Relaxed structures from a DFT study of the intrinsic stacking fault on (111) in a random zinc-blende Cd0.75Mg0.25Te alloy

They can include metastable forms and reference structures, such as a clean host or a free molecule. Learned potentials proposed many of the starting structures, and made any amorphous part.

The alloy (54 Cd, 18 Mg and 72 Te atoms), relaxed in r2SCAN:
144
Lattice="13.8612 -8.0028 0 0 16.0056 0 2.3102 1.3338 22.6499" pbc="T T T"
Cd 9.237 -2.679 0.464
Mg 13.86 -2.662 0.484
Cd 2.301 1.341 0.479
Cd 6.926 1.347 0.468
Cd 11.569 1.327 0.482
Cd 13.873 5.324 0.477
Cd 4.616 5.353 0.461
Cd 9.233 5.352 0.458
Mg 2.318 9.328 0.488
Mg 6.937 9.339 0.473
Cd 11.542 9.337 0.468
Cd 4.628 13.32 0.476
Te 9.243 -2.669 3.302
Te 13.864 -2.708 3.283
Te 2.269 1.344 3.319
Te 6.925 1.339 3.305
Te 11.586 1.346 3.324
Te 4.615 5.34 3.301
Te 9.24 5.345 3.295
Te 13.86 5.298 3.317
Te 2.313 9.367 3.294
Te 6.903 9.361 3.273
Te 11.579 9.353 3.309
Te 4.615 13.3 3.317
Cd 6.923 -1.338 4.245
Cd 9.248 2.67 4.249
Cd 2.296 6.682 4.242
Cd 6.929 6.69 4.241
Mg 4.616 10.655 4.247
Cd 9.236 10.658 4.249
Mg 13.855 -5.33 4.276
Cd 11.564 -1.339 4.25
Cd 4.604 2.666 4.256
Mg 13.879 2.659 4.251
Cd 11.558 6.675 4.25
Cd 2.307 14.667 4.251
Te 13.854 -5.338 7.084
Te 11.581 -1.355 7.094
Te 6.937 -1.339 7.087
Te 4.587 2.65 7.099
Te 9.241 2.674 7.092
Te 13.866 2.678 7.053
Te 2.276 6.654 7.088
Te 6.925 6.669 7.082
Te 11.551 6.707 7.095
Te 9.27 10.647 7.092
Te 4.627 10.665 7.051
Te 2.31 14.707 7.097
Cd 9.25 -2.677 8.036
Mg 13.861 -2.691 8.016
Mg 2.287 1.345 8.019
Cd 6.924 1.335 8.036
Cd 11.561 1.33 8.025
Cd 4.608 5.332 8.031
Cd 9.246 5.347 8.049
Cd 13.862 5.343 8.033
Cd 2.313 9.338 8.025
Cd 6.934 9.34 8.047
Mg 11.566 9.347 8.033
Cd 4.615 13.333 8.029
Te 13.863 -2.679 10.823
Te 2.302 1.339 10.825
Te 11.52 9.321 10.841
Te 9.238 -2.708 10.88
Te 6.932 1.329 10.875
Te 11.552 1.33 10.865
Te 4.653 5.349 10.876
Te 9.244 5.369 10.894
Te 13.829 5.357 10.876
Te 2.317 9.34 10.864
Te 6.961 9.321 10.891
Te 4.611 13.336 10.87
Cd 13.844 -5.345 11.801
Cd 6.934 -1.344 11.825
Cd 11.553 -1.348 11.803
Cd 4.61 2.669 11.81
Cd 9.243 2.68 11.809
Cd 13.864 2.677 11.808
Cd 2.309 6.659 11.798
Mg 6.938 6.672 11.797
Mg 11.544 6.686 11.795
Cd 4.636 10.664 11.82
Mg 9.251 10.655 11.799
Cd 2.298 14.681 11.818
Te 13.85 -5.371 14.64
Te 11.553 -1.342 14.641
Te 4.62 2.63 14.648
Te 9.243 2.662 14.646
Te 13.868 2.677 14.643
Te 2.316 6.664 14.634
Te 6.94 6.668 14.6
Te 11.579 6.696 14.599
Te 9.211 10.683 14.603
Te 6.9 -1.356 14.667
Te 4.653 10.692 14.658
Te 2.307 14.714 14.661
Cd 11.539 -4.018 15.587
Mg 4.622 -0.01 15.573
Cd 9.23 -0.013 15.588
Cd 13.865 0.002 15.585
Cd 2.304 3.988 15.569
Cd 6.922 4.004 15.581
Cd 11.551 4.026 15.575
Cd 4.634 8.006 15.576
Cd 9.249 8.009 15.576
Mg 13.856 7.996 15.577
Cd 2.322 12.023 15.578
Mg 6.946 12.003 15.582
Te 11.518 -4.023 18.431
Te 4.618 -0.004 18.374
Te 9.24 -0.037 18.429
Te 13.864 0.003 18.42
Te 2.306 4 18.407
Te 6.955 4.016 18.421
Te 11.516 4.023 18.414
Te 4.637 8.01 18.413
Te 9.273 7.992 18.42
Te 13.82 8.023 18.377
Te 2.309 12.007 18.418
Te 6.971 12.019 18.381
Cd 2.299 1.318 19.336
Cd 6.927 1.332 19.348
Cd 11.544 1.345 19.348
Mg 9.234 5.35 19.341
Cd 13.851 5.349 19.342
Mg 11.55 9.338 19.35
Cd 4.641 13.334 19.348
Mg 9.244 -2.675 19.357
Cd 13.844 -2.677 19.352
Cd 4.623 5.333 19.357
Cd 2.32 9.336 19.377
Cd 6.955 9.349 19.358
Te 9.232 5.346 22.14
Te 9.245 -2.703 22.156
Te 13.893 -2.65 22.191
Te 2.306 1.323 22.173
Te 6.922 1.326 22.188
Te 11.555 1.337 22.187
Te 13.859 5.335 22.179
Te 4.592 5.356 22.195
Te 2.351 9.319 22.22
Te 6.937 9.381 22.204
Te 11.522 9.363 22.153
Te 4.627 13.296 22.187

The alloy (54 Cd, 18 Mg and 72 Te atoms), relaxed in r2SCAN:
144
Lattice="13.8612 -8.0028 0 0 16.0056 0 -2.3102 1.3338 22.6496" pbc="T T T"
Cd 9.234 -2.681 0.464
Cd 2.3 1.341 0.481
Cd 6.925 1.344 0.47
Cd 11.567 1.327 0.482
Mg -0.003 5.344 0.484
Cd 4.617 5.354 0.458
Cd 9.229 5.352 0.461
Mg 2.317 9.331 0.485
Mg 6.936 9.34 0.474
Cd 11.535 9.337 0.473
Cd 0.007 13.327 0.478
Cd 4.629 13.319 0.475
Te 11.571 -6.651 3.314
Te 9.242 -2.672 3.302
Te 2.274 1.343 3.321
Te 6.928 1.335 3.306
Te 11.587 1.347 3.323
Te 0.002 5.301 3.284
Te 4.62 5.343 3.297
Te 9.237 5.347 3.298
Te 2.315 9.372 3.289
Te 6.905 9.364 3.273
Te -0.002 13.299 3.317
Te 4.621 13.298 3.316
Cd 9.249 2.671 4.247
Cd 2.299 6.686 4.232
Cd 6.927 6.694 4.249
Cd 2.311 14.664 4.242
Cd 6.924 -1.339 4.255
Cd 11.564 -1.338 4.25
Mg -0.005 2.675 4.26
Cd 4.608 2.67 4.25
Cd 11.558 6.673 4.252
Mg 0.02 10.659 4.252
Mg 4.617 10.655 4.252
Cd 9.233 10.66 4.27
Te 6.958 -1.354 7.099
Te 11.523 -1.353 7.095
Te -0.033 2.651 7.061
Te 4.618 2.674 7.092
Te 9.243 2.68 7.089
Te 2.302 6.668 7.075
Te 6.929 6.712 7.092
Te 11.551 6.705 7.096
Te 4.652 10.646 7.054
Te 0.012 10.666 7.055
Te 9.233 10.663 7.12
Te 2.32 14.664 7.086
Mg 11.542 -6.657 8.017
Mg 9.241 -2.687 8.017
Cd 2.297 1.336 8.029
Cd 6.932 1.327 8.032
Cd 11.561 1.332 8.027
Cd -0.009 5.323 8.032
Cd 4.624 5.348 8.044
Cd 9.239 5.353 8.038
Cd 2.323 9.341 8.041
Mg 6.933 9.348 8.037
Cd -0.005 13.335 8.028
Cd 4.63 13.319 8.035
Te 11.546 -6.664 10.824
Te 9.242 -2.678 10.825
Te 6.897 9.321 10.845
Te 2.309 1.329 10.869
Te 6.929 1.329 10.872
Te 11.56 1.336 10.868
Te 0.034 5.345 10.875
Te 4.623 5.369 10.889
Te 9.208 5.36 10.882
Te 2.343 9.32 10.885
Te -0.01 13.336 10.869
Te 4.616 13.295 10.879
Cd 6.93 -1.35 11.805
Cd 11.552 -1.347 11.798
Cd -0.01 2.666 11.813
Cd 4.618 2.681 11.808
Cd 9.244 2.677 11.807
Mg 2.318 6.672 11.794
Mg 6.921 6.686 11.798
Cd 11.541 6.68 11.82
Cd 0.018 10.663 11.817
Mg 4.629 10.654 11.803
Cd 9.224 10.66 11.798
Cd 2.313 14.662 11.821
Te 6.93 -1.343 14.642
Te 11.556 -1.34 14.635
Te 4.62 2.663 14.645
Te 9.247 2.677 14.643
Te 2.319 6.668 14.597
Te 6.957 6.696 14.601
Te 9.229 10.634 14.638
Te 4.589 10.683 14.606
Te -0.001 2.63 14.65
Te 11.548 6.711 14.663
Te 0.032 10.692 14.656
Te 2.278 14.65 14.664
Cd 11.543 -4.016 15.571
Cd 4.608 -0.013 15.587
Cd 9.244 0.001 15.584
Cd 2.3 4.006 15.581
Cd 6.93 4.025 15.575
Cd 11.563 4.02 15.577
Cd 0.013 8.005 15.575
Cd 4.627 8.008 15.576
Mg 9.235 7.995 15.578
Mg 2.324 12.005 15.581
Cd 6.92 11.986 15.586
Mg 0.001 15.995 15.575
Te 11.549 -4.003 18.408
Te 4.622 -0.036 18.428
Te 9.245 0.002 18.419
Te 2.337 4.017 18.421
Te 6.898 4.022 18.414
Te 11.552 4.005 18.417
Te 0.019 8.009 18.413
Te 4.654 7.991 18.421
Te 9.202 8.023 18.378
Te 2.351 12.02 18.38
Te 6.9 11.982 18.431
Te -0.001 16.003 18.375
Cd 2.308 1.332 19.348
Cd 6.926 1.344 19.348
Mg 4.616 5.349 19.341
Cd 9.232 5.349 19.342
Mg 6.931 9.338 19.349
Cd 11.54 9.321 19.34
Cd 0.022 13.335 19.348
Cd 9.225 -2.678 19.353
Cd 11.562 1.334 19.375
Cd 0.005 5.333 19.359
Cd 2.336 9.35 19.356
Mg 4.625 13.33 19.354
Te 4.61 5.344 22.14
Te 9.271 -2.651 22.192
Te 2.3 1.326 22.187
Te 6.934 1.335 22.187
Te 11.59 1.318 22.217
Te 9.234 5.335 22.179
Te -0.03 5.357 22.197
Te 11.542 9.328 22.177
Te 2.316 9.383 22.202
Te 6.899 9.362 22.152
Te 0.004 13.299 22.186
Te 4.623 13.302 22.152

The alloy (54 Cd, 18 Mg and 72 Te atoms), relaxed in r2SCAN:
144
Lattice="13.8612 -8.0028 0 0 16.0056 0 0 -2.6676 22.6497" pbc="T T T"
Cd 11.539 -6.675 0.474
Cd 4.628 -2.687 0.477
Cd 9.235 -2.682 0.466
Cd 2.302 1.338 0.481
Cd 6.928 1.345 0.465
Cd 11.568 1.328 0.48
Mg -0.001 5.34 0.484
Cd 4.618 5.352 0.458
Cd 9.233 5.351 0.457
Mg 2.315 9.328 0.487
Mg 6.935 9.336 0.476
Cd 0.008 13.326 0.477
Te 11.577 -6.66 3.316
Te 4.617 -2.704 3.317
Te 9.241 -2.67 3.304
Te 2.275 1.341 3.322
Te 6.931 1.34 3.302
Te 11.585 1.353 3.321
Te 0.004 5.299 3.284
Te 4.62 5.342 3.297
Te 9.243 5.347 3.293
Te 13.858 5.298 3.317
Te 2.31 9.372 3.292
Te 6.904 9.359 3.276
Cd 6.923 -1.334 4.249
Cd 11.564 -1.334 4.24
Cd 4.61 2.668 4.247
Cd 2.3 6.685 4.234
Cd 6.93 6.688 4.248
Mg 4.616 10.656 4.244
Cd 9.235 -5.347 4.253
Mg 13.858 -5.33 4.261
Cd 2.308 -1.34 4.252
Cd 9.248 2.673 4.254
Cd 11.558 6.67 4.271
Mg 0.016 10.662 4.258
Te 4.628 10.661 7.047
Te 9.266 -5.359 7.096
Te 13.829 -5.354 7.063
Te 2.279 -1.352 7.098
Te 6.928 -1.326 7.092
Te 11.554 -1.322 7.083
Te 4.613 2.665 7.088
Te 9.24 2.707 7.097
Te 2.313 6.671 7.079
Te 6.962 6.653 7.09
Te 11.548 6.666 7.123
Te 0.002 10.705 7.06
Mg 11.557 -6.683 8.017
Cd 4.615 -2.677 8.027
Cd 9.243 -2.675 8.025
Cd 2.294 1.328 8.034
Cd 11.558 1.353 8.034
Cd 0.001 5.325 8.026
Cd 4.628 5.34 8.043
Mg 9.251 5.346 8.038
Mg 13.847 5.334 8.017
Cd 2.305 9.348 8.027
Cd 6.93 9.331 8.039
Cd 6.937 1.345 8.053
Te 11.552 -6.678 10.824
Te 9.207 5.32 10.846
Te 13.854 5.338 10.823
Te 4.621 -2.676 10.867
Te 9.24 -2.672 10.866
Te 2.34 1.347 10.877
Te 6.934 1.367 10.897
Te 11.522 1.358 10.877
Te 0.007 5.335 10.867
Te 4.652 5.319 10.888
Te 2.301 9.339 10.866
Te 6.924 9.298 10.881
Cd 9.241 -5.349 11.804
Cd 13.859 -5.347 11.803
Cd 2.3 -1.335 11.807
Cd 6.93 -1.324 11.808
Cd 11.554 -1.325 11.805
Mg 4.626 2.671 11.795
Mg 9.234 2.684 11.797
Cd 13.851 2.678 11.822
Cd 2.327 6.664 11.814
Mg 6.939 6.655 11.801
Cd 11.534 6.66 11.797
Cd 4.622 10.662 11.828
Te 9.241 -5.345 14.642
Te 2.309 -1.373 14.646
Te 6.93 -1.341 14.645
Te 11.557 -1.325 14.641
Te 0.005 2.662 14.638
Te 4.629 2.666 14.599
Te 9.269 2.693 14.6
Te 11.54 6.633 14.637
Te 6.901 6.682 14.605
Te 13.858 2.709 14.664
Te 2.343 6.691 14.653
Te 4.588 10.648 14.668
Cd 13.854 -8.018 15.571
Cd 6.919 -4.016 15.589
Cd 11.554 -4 15.585
Cd 4.61 0.003 15.58
Cd 9.24 0.022 15.573
Cd 2.324 4.005 15.575
Cd 6.938 4.007 15.574
Mg 11.545 3.994 15.577
Cd 0.012 8.019 15.577
Mg 4.635 8.001 15.582
Cd 9.23 7.985 15.587
Mg 2.311 11.994 15.575
Te 13.859 -8.002 18.408
Te 6.931 -4.037 18.429
Te 11.555 -3.998 18.421
Te 4.646 0.016 18.42
Te 9.207 0.022 18.412
Te 2.328 4.01 18.413
Te 6.964 3.993 18.419
Te 11.511 4.024 18.377
Te 0.001 8.007 18.416
Te 4.661 8.021 18.381
Te 9.209 7.983 18.432
Te 2.309 12.003 18.375
Cd 4.618 -2.668 19.348
Cd 9.235 -2.656 19.347
Mg 6.926 1.35 19.339
Cd 11.541 1.349 19.338
Mg 9.24 5.338 19.349
Cd 13.85 5.321 19.338
Cd 2.331 9.335 19.349
Cd 11.535 -6.678 19.356
Cd 2.314 1.333 19.358
Cd 0.01 5.336 19.376
Cd 4.646 5.35 19.357
Mg 6.935 9.33 19.358
Te 6.923 1.343 22.137
Te 11.582 -6.657 22.196
Te 4.613 -2.677 22.187
Te 9.246 -2.668 22.186
Te 11.547 1.332 22.175
Te 2.282 1.352 22.197
Te 0.039 5.316 22.218
Te 13.855 5.324 22.175
Te 4.625 5.38 22.203
Te 9.21 5.36 22.152
Te 2.315 9.295 22.187
Te 6.934 9.297 22.157

The alloy (54 Cd, 18 Mg and 72 Te atoms), relaxed in r2SCAN:
144
Lattice="13.8612 -8.0028 0 0 16.0056 0 -2.3102 1.3338 22.6495" pbc="T T T"
Cd 9.236 -2.682 0.467
Cd 2.302 1.34 0.481
Cd 6.927 1.344 0.466
Cd 11.568 1.324 0.481
Mg 0 5.342 0.484
Cd 4.621 5.354 0.459
Cd 9.234 5.351 0.463
Mg 2.317 9.33 0.479
Mg 6.939 9.339 0.474
Cd 11.541 9.334 0.473
Cd 0.009 13.326 0.478
Cd 4.627 13.32 0.474
Te 11.577 -6.652 3.313
Te 9.241 -2.67 3.305
Te 2.273 1.344 3.321
Te 6.926 1.337 3.302
Te 11.585 1.344 3.322
Te 0.005 5.301 3.284
Te 4.621 5.344 3.298
Te 9.24 5.348 3.299
Te 2.311 9.372 3.284
Te 6.906 9.364 3.274
Te -0.004 13.301 3.318
Te 4.613 13.302 3.315
Cd 6.92 -1.339 4.242
Cd 11.564 -1.339 4.248
Cd 4.607 2.669 4.245
Cd 9.248 2.67 4.243
Cd 2.3 6.688 4.227
Cd 6.928 6.694 4.245
Mg 0.016 10.66 4.244
Mg 4.614 10.655 4.234
Cd 2.306 14.667 4.247
Mg -0.004 2.676 4.262
Cd 11.558 6.676 4.256
Cd 9.237 10.66 4.257
Te 0 10.668 7.042
Te 4.621 10.665 7.032
Te 11.557 -1.378 7.088
Te 6.926 -1.341 7.08
Te -0.034 2.65 7.063
Te 4.617 2.674 7.083
Te 9.245 2.671 7.08
Te 2.315 6.671 7.066
Te 6.962 6.696 7.083
Te 11.551 6.708 7.1
Te 9.269 10.648 7.101
Te 2.274 14.688 7.088
Mg 11.554 -4.018 8.019
Mg -0.008 0.012 8.016
Cd 4.609 -0.005 8.026
Cd 9.249 -0.008 8.017
Cd 2.285 3.994 8.019
Cd 6.931 4.016 8.028
Cd 11.562 4.018 8.019
Cd -0.004 8.005 8.025
Cd 4.627 8.007 8.039
Mg 9.249 8.005 8.027
Cd 2.313 12.003 8.015
Cd 6.935 11.986 8.021
Te 11.542 -4.013 10.824
Te 9.21 7.981 10.83
Te -0.001 16.004 10.82
Te 4.615 0.002 10.867
Te 9.241 -0.001 10.859
Te 2.301 4.036 10.863
Te 6.927 4.041 10.871
Te 11.564 4.003 10.862
Te 0.031 7.988 10.867
Te 4.622 8.003 10.889
Te 2.346 11.985 10.856
Te 6.898 11.979 10.865
Cd 6.929 -1.347 11.806
Cd 11.559 -1.342 11.797
Cd -0.003 2.665 11.805
Cd 4.614 2.679 11.801
Cd 9.237 2.676 11.801
Mg 2.325 6.676 11.792
Mg 6.923 6.683 11.797
Cd 11.544 6.681 11.81
Cd 0.017 10.667 11.81
Mg 4.62 10.652 11.804
Cd 9.233 10.657 11.8
Cd 2.301 14.662 11.813
Te 6.929 -1.344 14.647
Te 11.56 -1.339 14.637
Te 0.002 2.633 14.646
Te 4.619 2.661 14.643
Te 9.244 2.674 14.641
Te 2.322 6.669 14.599
Te 6.955 6.692 14.604
Te 9.234 10.636 14.643
Te 4.591 10.682 14.611
Te 11.546 6.708 14.655
Te 0.029 10.692 14.653
Te 2.275 14.65 14.657
Cd 11.548 -4.014 15.574
Cd 4.604 -0.014 15.587
Cd 9.246 -0.001 15.585
Cd 2.303 4.007 15.583
Cd 6.928 4.021 15.577
Cd 11.559 4.018 15.575
Cd 0.016 8.007 15.577
Cd 4.629 8.008 15.581
Mg 9.235 7.994 15.571
Mg 2.321 12.005 15.574
Cd 6.922 11.986 15.591
Mg -0.002 15.996 15.564
Te 11.55 -4.002 18.41
Te 4.618 -0.036 18.427
Te 9.244 0.002 18.42
Te 2.336 4.018 18.422
Te 6.896 4.022 18.415
Te 11.55 4.006 18.415
Te 0.019 8.012 18.414
Te 4.654 7.993 18.424
Te 9.201 8.022 18.373
Te 2.349 12.022 18.375
Te 6.898 11.982 18.435
Te -0.003 16.004 18.366
Cd 2.304 1.332 19.346
Cd 6.923 1.342 19.347
Mg 4.615 5.35 19.342
Cd 9.23 5.35 19.341
Cd 11.54 9.32 19.336
Cd 0.02 13.338 19.343
Cd 9.225 -2.677 19.355
Cd 11.561 1.335 19.373
Cd 0.005 5.335 19.36
Mg 6.933 9.337 19.351
Cd 2.336 9.354 19.356
Mg 4.622 13.33 19.355
Te 4.614 5.344 22.14
Te 9.273 -2.653 22.195
Te 2.301 1.325 22.185
Te 6.935 1.333 22.186
Te 11.591 1.315 22.216
Te 9.237 5.333 22.178
Te -0.026 5.356 22.198
Te 11.546 9.326 22.174
Te 2.318 9.383 22.202
Te 6.903 9.361 22.153
Te 0.005 13.298 22.181
Te 4.624 13.301 22.154

The alloy (54 Cd, 18 Mg and 72 Te atoms), relaxed in r2SCAN:
144
Lattice="13.8612 -8.0028 0 0 16.0056 0 0 -2.6676 22.6495" pbc="T T T"
Cd 11.54 -6.67 0.474
Cd 4.626 -2.684 0.475
Cd 9.234 -2.681 0.467
Cd 2.301 1.342 0.481
Cd 6.926 1.346 0.462
Cd 11.567 1.326 0.479
Mg -0.001 5.342 0.485
Cd 4.62 5.356 0.458
Cd 9.234 5.353 0.46
Mg 2.316 9.331 0.481
Mg 6.937 9.34 0.476
Cd 0.009 13.329 0.479
Te 11.579 -6.655 3.315
Te 4.614 -2.704 3.316
Te 9.241 -2.673 3.306
Te 2.276 1.344 3.321
Te 6.928 1.335 3.298
Te 11.585 1.342 3.321
Te 0.003 5.298 3.285
Te 4.621 5.344 3.298
Te 9.244 5.345 3.296
Te 13.86 5.298 3.319
Te 2.311 9.369 3.285
Te 6.906 9.36 3.277
Cd 2.308 -1.338 4.249
Cd 6.921 -1.338 4.245
Cd 11.562 -1.34 4.248
Cd 4.611 2.669 4.242
Cd 9.247 2.668 4.239
Cd 2.298 6.684 4.229
Cd 6.932 6.687 4.244
Mg 0.016 10.659 4.24
Mg 4.615 10.655 4.234
Cd 9.238 -5.349 4.257
Mg 13.859 -5.329 4.264
Cd 11.56 6.673 4.259
Te 13.857 2.667 7.038
Te 4.619 10.67 7.032
Te 9.27 -5.359 7.101
Te 13.828 -5.353 7.065
Te 11.552 -1.374 7.089
Te 2.276 -1.313 7.091
Te 6.926 -1.336 7.082
Te 4.622 2.677 7.079
Te 9.241 2.672 7.076
Te 2.31 6.669 7.069
Te 6.966 6.689 7.083
Te 11.551 6.707 7.103
Mg 13.853 -7.991 8.02
Cd 6.935 -4.018 8.015
Mg 11.554 -4.016 8.015
Cd 4.611 0 8.032
Cd 9.248 -0.003 8.027
Cd 13.855 0.005 8.021
Cd 2.289 3.994 8.02
Cd 6.932 4.015 8.045
Cd 11.559 4.016 8.018
Cd 4.628 8.006 8.019
Mg 9.248 8.004 8.03
Cd 2.309 12.004 8.01
Te 13.852 -8.01 10.824
Te 11.549 -4.004 10.818
Te 9.209 7.98 10.834
Te 6.926 -4.001 10.857
Te 4.617 0.036 10.874
Te 9.24 0.036 10.87
Te 2.336 3.984 10.864
Te 6.931 4.005 10.896
Te 11.522 3.983 10.861
Te 0.008 8.005 10.863
Te 4.655 7.984 10.86
Te 2.31 12 10.851
Cd 9.244 -5.349 11.795
Cd 13.858 -5.339 11.794
Cd 2.308 -1.329 11.806
Cd 6.929 -1.327 11.802
Cd 11.546 -1.337 11.798
Mg 4.632 2.679 11.794
Mg 9.228 2.677 11.799
Cd 13.854 2.674 11.822
Cd 2.322 6.664 11.805
Mg 6.938 6.658 11.801
Cd 11.539 6.666 11.8
Cd 4.619 10.658 11.818
Te 9.241 -5.345 14.636
Te 2.311 -1.368 14.647
Te 6.93 -1.343 14.644
Te 11.554 -1.331 14.638
Te 0.007 2.664 14.633
Te 4.631 2.668 14.601
Te 9.265 2.689 14.606
Te 11.542 6.638 14.644
Te 2.34 6.69 14.649
Te 6.903 6.683 14.608
Te 13.856 2.704 14.667
Te 4.588 10.649 14.662
Cd 13.857 -8.013 15.573
Cd 6.919 -4.018 15.587
Cd 11.554 -4.004 15.585
Cd 4.613 0.004 15.582
Cd 9.239 0.016 15.577
Cd 2.325 4.007 15.576
Cd 6.939 4.009 15.58
Mg 11.543 3.995 15.572
Cd 0.008 8.014 15.577
Mg 4.632 8.002 15.574
Cd 9.232 7.988 15.59
Mg 2.31 11.995 15.567
Te 6.93 -4.04 18.427
Te 11.555 -4.001 18.419
Te -0.001 0 18.41
Te 4.647 0.015 18.421
Te 9.208 0.019 18.415
Te 2.329 4.009 18.413
Te 6.965 3.992 18.424
Te 11.511 4.022 18.374
Te 0 8.005 18.416
Te 4.66 8.019 18.375
Te 9.208 7.982 18.434
Te 2.308 12.002 18.369
Cd 4.616 -2.67 19.345
Cd 9.234 -2.66 19.347
Mg 6.927 1.348 19.34
Cd 11.542 1.349 19.34
Cd 13.85 5.319 19.336
Cd 2.331 9.335 19.343
Cd 11.535 -6.68 19.356
Cd 2.316 1.333 19.36
Cd 0.01 5.334 19.374
Mg 9.242 5.337 19.35
Cd 4.646 5.352 19.356
Mg 6.932 9.328 19.356
Te 6.923 1.345 22.139
Te 11.582 -6.652 22.196
Te 4.61 -2.675 22.184
Te 9.245 -2.667 22.185
Te 11.548 1.333 22.177
Te 2.283 1.356 22.198
Te 0.039 5.317 22.216
Te 13.855 5.327 22.174
Te 4.628 5.383 22.202
Te 9.212 5.362 22.153
Te 2.314 9.298 22.182
Te 6.933 9.301 22.156

The alloy (54 Cd, 18 Mg and 72 Te atoms), relaxed in r2SCAN:
144
Lattice="13.8612 -8.0028 0 0 16.0056 0 2.3102 1.3338 22.6503" pbc="T T T"
Cd 9.234 -2.683 0.464
Mg 13.859 -2.662 0.484
Cd 2.3 1.34 0.48
Cd 6.925 1.345 0.463
Cd 11.567 1.324 0.482
Cd 13.869 5.323 0.477
Cd 4.619 5.355 0.46
Cd 9.232 5.35 0.461
Mg 2.316 9.33 0.482
Mg 6.936 9.339 0.475
Cd 11.54 9.334 0.47
Cd 4.624 13.32 0.474
Te 9.242 -2.673 3.303
Te 13.868 -2.703 3.284
Te 2.275 1.346 3.32
Te 6.93 1.338 3.3
Te 11.588 1.342 3.323
Te 4.625 5.346 3.3
Te 9.245 5.346 3.298
Te 13.858 5.299 3.318
Te 2.313 9.373 3.287
Te 6.906 9.364 3.275
Te 11.58 9.353 3.31
Te 4.614 13.304 3.314
Cd 6.923 -1.338 4.239
Cd 11.564 -1.342 4.246
Cd 4.611 2.67 4.242
Cd 9.251 2.669 4.244
Mg 13.879 2.659 4.244
Cd 2.301 6.687 4.228
Cd 6.936 6.694 4.245
Mg 4.616 10.658 4.237
Cd 2.307 14.669 4.246
Mg 13.858 -5.327 4.262
Cd 11.559 6.677 4.256
Cd 9.24 10.656 4.254
Te 13.859 2.669 7.042
Te 4.622 10.672 7.037
Te 13.822 -5.355 7.063
Te 11.551 -1.381 7.087
Te 6.926 -1.34 7.076
Te 4.619 2.674 7.079
Te 9.245 2.67 7.082
Te 2.313 6.669 7.068
Te 6.97 6.696 7.084
Te 11.548 6.71 7.1
Te 9.272 10.644 7.097
Te 2.271 14.692 7.088
Mg 11.552 -4.019 8.025
Cd 4.61 -0.005 8.021
Cd 9.247 -0.008 8.021
Cd 13.853 0.002 8.013
Cd 2.284 3.991 8.013
Cd 6.931 4.016 8.028
Cd 11.56 4.02 8.022
Cd 4.629 8.007 8.023
Mg 9.25 8.007 8.047
Mg 13.851 8.015 8.022
Cd 2.312 12.007 8.016
Cd 6.94 11.988 8.017
Te 11.517 -4.026 10.83
Te 13.828 7.983 10.826
Te 4.618 -0.004 10.862
Te 9.237 0.002 10.863
Te 13.856 0 10.854
Te 2.294 3.991 10.856
Te 6.927 4.039 10.871
Te 11.551 4.041 10.866
Te 4.653 7.987 10.865
Te 9.243 8.003 10.857
Te 2.321 12.003 10.857
Te 6.966 11.982 10.861
Cd 13.837 -5.35 11.805
Cd 11.548 -1.354 11.802
Cd 6.929 -1.348 11.819
Cd 4.622 2.672 11.81
Cd 9.241 2.678 11.801
Cd 13.858 2.674 11.802
Cd 2.315 6.669 11.796
Mg 6.952 6.683 11.792
Mg 11.539 6.685 11.79
Mg 9.248 10.649 11.795
Cd 4.635 10.666 11.809
Cd 2.292 14.679 11.815
Te 13.851 -5.37 14.647
Te 11.55 -1.346 14.643
Te 9.241 2.66 14.643
Te 13.864 2.674 14.642
Te 2.319 6.667 14.637
Te 6.943 6.671 14.599
Te 11.574 6.692 14.598
Te 9.213 10.681 14.602
Te 6.899 -1.357 14.663
Te 4.624 2.634 14.652
Te 4.649 10.692 14.652
Te 2.302 14.709 14.661
Cd 11.539 -4.02 15.592
Mg 4.619 -0.011 15.564
Cd 9.228 -0.015 15.588
Cd 13.865 -0.001 15.585
Cd 2.306 3.991 15.573
Cd 6.925 4.008 15.584
Cd 11.548 4.022 15.576
Cd 4.637 8.008 15.578
Cd 9.25 8.009 15.58
Mg 13.851 7.993 15.573
Cd 2.318 12.018 15.579
Mg 6.944 12.001 15.573
Te 11.519 -4.023 18.435
Te 4.619 -0.003 18.366
Te 9.24 -0.036 18.428
Te 13.865 0.002 18.42
Te 2.309 4.001 18.41
Te 6.958 4.018 18.423
Te 11.518 4.023 18.414
Te 4.641 8.011 18.415
Te 9.275 7.994 18.423
Te 13.821 8.022 18.375
Te 2.31 12.008 18.417
Te 6.971 12.021 18.374
Cd 2.3 1.317 19.335
Cd 6.925 1.332 19.345
Cd 11.545 1.344 19.347
Cd 13.852 5.35 19.342
Mg 9.237 5.351 19.342
Cd 4.643 13.336 19.343
Mg 9.243 -2.675 19.356
Cd 13.846 -2.677 19.355
Cd 4.626 5.335 19.36
Cd 2.321 9.336 19.375
Mg 11.553 9.338 19.352
Cd 6.957 9.354 19.358
Te 9.232 5.345 22.14
Te 9.242 -2.705 22.155
Te 13.892 -2.652 22.194
Te 2.304 1.322 22.172
Te 6.92 1.325 22.184
Te 11.555 1.333 22.186
Te 13.856 5.332 22.179
Te 4.593 5.356 22.199
Te 2.349 9.318 22.217
Te 6.937 9.383 22.203
Te 11.521 9.361 22.154
Te 4.623 13.297 22.182
